Relaxed point defects in TiSi6B4H16F24 (C2)

Each is one defect in a periodic cell, named by the atoms that it adds and removes. Nearby atoms may have rearranged, and its site needn't be the most stable one. Unless it was free, the lattice is the bulk crystal's, which may come from another functional.

One B vacancy (B15F96H64Si24Ti4, net moment 1 μB), relaxed in r2SCAN+rVV10:
203
Lattice="-0.966 0 10.794 1.449 10.7357 -16.191 -21.285 2.6839 -0.0272" pbc="T T T"
Si -13.042 11.865 -15.116
F -2.405 10.327 -14.795
Si -8.074 11.765 -14.743
F -9.239 10.972 -14.071
F -4.716 11.024 -13.988
F -7.035 9.746 -12.807
H -0.975 9.041 -12.586
H -0.243 10.895 -12.209
Si -5.848 9.176 -11.967
H 0.959 9.358 -12.004
B -0.233 9.69 -11.923
F -10.195 10.152 -11.425
F -5.077 10.35 -11.284
F -6.399 8.197 -10.882
F -12.971 10.879 -10.813
H -18.655 12.352 -10.766
H -0.493 9.656 -10.712
F -7.691 10.761 -10.178
H 0.508 7.293 -9.778
F -3.882 7.259 -9.702
Si -13.533 11.844 -9.721
B -0.639 6.904 -9.568
B -18.911 12.358 -9.553
H -20.103 12.024 -9.477
F -2.909 10.289 -9.44
Si -8.556 11.752 -9.334
F -16.805 9.277 -8.968
H -18.164 11.701 -8.907
F -14.56 11.074 -8.829
H -1.232 7.5 -8.733
F -9.728 10.97 -8.662
F -5.225 10.97 -8.614
F -7.711 7.08 -8.23
F -12.189 9.745 -8.071
F -14.72 8.301 -7.892
F -10.134 8.284 -7.655
H -19.082 10.002 -7.673
Si -16.184 8.79 -7.622
F -5.363 8.386 -7.463
F -7.531 9.743 -7.386
F -3.281 6.601 -7.287
H -1.478 9.112 -7.214
F -17.024 7.593 -7.074
H -19.77 8.168 -7.14
Si -11.306 9.063 -6.98
H -0.99 5.434 -6.921
B -19.719 9.38 -6.887
H 0.38 7.047 -6.797
H 0.451 9.417 -6.605
F -16.163 9.947 -6.577
Si -6.352 9.167 -6.54
B -0.743 9.75 -6.535
F -12.185 8.069 -6.158
F -10.722 10.151 -6.023
F -5.565 10.334 -5.864
F -5.528 4.821 -5.729
H -19.294 9.448 -5.727
Ti 0.388 5.544 -5.47
H -19.356 6.971 -5.503
F -6.919 8.201 -5.451
F -13.377 5.357 -5.429
H -1.18 6.823 -5.401
F -13.492 10.88 -5.419
H -19.158 12.372 -5.361
H -1.183 4.333 -5.308
H -1.017 9.706 -5.327
F -14.783 7.474 -5.191
F -9.643 7.427 -4.889
F -8.174 10.785 -4.802
F -8.121 5.385 -4.733
F -4.339 7.329 -4.516
Si -13.977 6.384 -4.414
B -19.568 7.048 -4.282
H -20.857 9.87 -4.347
B -0.77 6.885 -4.237
B -19.445 12.36 -4.155
H -20.763 6.744 -4.15
H -20.649 12.057 -4.119
H -19.531 8.263 -4.038
F -3.356 5.034 -3.939
Si -9.026 6.366 -3.922
H -0.759 5.714 -3.836
H -18.82 6.395 -3.632
F -12.812 7.037 -3.605
H -1.399 7.624 -3.551
F -17.159 9.271 -3.527
H -18.759 11.649 -3.493
F -14.958 5.649 -3.446
Si -4.227 6.221 -3.424
F -15.018 11.118 -3.393
F -10.173 5.565 -3.23
F -5.65 5.681 -3.059
F -8.158 7.08 -2.838
F -12.631 9.762 -2.679
F -12.613 4.389 -2.617
F -15.026 8.339 -2.517
F -10.594 8.278 -2.266
F -10.588 2.883 -2.237
Si -16.505 8.754 -2.207
F -3.57 6.807 -2.134
F -5.815 8.414 -2.102
F -5.749 2.971 -2.027
Si -16.541 3.528 -1.985
F -7.913 4.338 -1.935
H -1.182 4.71 -1.939
H -19.338 4.927 -1.814
F -17.269 7.489 -1.711
Si -11.756 9.07 -1.588
H -19.105 9.532 -1.614
H -2.347 3.094 -1.452
Si -11.728 3.689 -1.539
H -20.337 7.877 -1.493
H -21.116 9.688 -1.508
B -20.086 9.043 -1.161
H 0.083 1.859 -1.076
Si -6.749 3.725 -1.094
B -1.796 4.069 -1.066
B -20.011 4.212 -1.143
F -16.507 9.87 -1.118
F -16.424 4.714 -0.978
F -12.641 8.082 -0.763
F -12.612 2.717 -0.695
F -11.092 4.765 -0.601
H -2.527 4.909 -0.534
F -5.976 4.863 -0.354
Ti -0.702 5.754 -0.326
H -0.904 3.85 -0.193
F -7.336 2.724 -0.046
H -19.641 4.151 0.037
F -13.796 5.376 -0.008
Ti -21.222 2.895 0.072
H -2.163 6.933 0.102
H -20.124 9.029 0.083
H -1.538 1.399 0.211
F -15.207 7.489 0.222
F -15.237 2.325 0.401
F -10.117 2.134 0.516
F -10.133 7.439 0.499
H -17.872 6.813 0.582
F -8.612 5.398 0.653
F -4.669 1.983 1.014
Si -14.427 6.386 1.004
H -17.874 6.266 1.085
H -21.276 4.453 1.338
B -1.174 1.409 1.394
H -1.458 5.679 1.459
Si -9.526 6.37 1.464
H -19.91 2.813 1.584
F -4.006 4.9 1.634
H -1.13 0.215 1.719
H -20.042 6.86 1.687
F -13.287 1.672 1.908
F -15.417 5.63 1.945
H -20.685 6.543 1.885
F -13.291 7.044 1.85
Si -4.689 0.768 1.992
F -17.635 3.922 2.032
H -1.862 2.083 2.09
F -10.678 5.561 2.139
Si -4.84 6.112 2.149
F -6.309 5.627 2.392
F -8.632 1.695 2.542
F -13.09 4.383 2.795
F -15.548 2.982 3.12
F -11.064 2.881 3.181
F -4.098 1.162 3.381
F -6.28 2.97 3.353
Si -17.004 3.487 3.392
F -8.467 4.304 3.517
H -19.783 4.827 3.513
H -2.722 3.552 3.709
H -20.464 2.938 3.856
Si -12.207 3.685 3.877
F -17.844 2.319 3.994
H -0.763 3.912 4.163
B -20.449 4.126 4.205
H -21.643 4.45 4.234
Si -7.275 3.692 4.317
B -1.949 4.26 4.265
F -16.968 4.692 4.382
F -13.09 2.711 4.719
F -11.581 4.766 4.816
F -7.824 2.664 5.359
H -20.086 4.109 5.387
Ti -21.669 2.86 5.455
H -1.97 1.421 5.566
F -15.724 2.303 5.789
F -10.592 2.117 5.916
F -5.15 1.964 6.47
H -21.706 4.41 6.714
B -1.618 1.406 6.752
H -20.362 2.821 6.952
H -1.611 0.207 7.068
F -13.808 1.659 7.338
Si -5.192 0.706 7.392
H -2.287 2.09 7.456
F -18.159 4.006 7.474
F -9.114 1.687 7.948
F -16.08 2.965 8.491
F -4.613 1.029 8.804
H -20.995 3.032 9.266
H -2.189 0.224 9.384
F -18.373 2.388 9.426
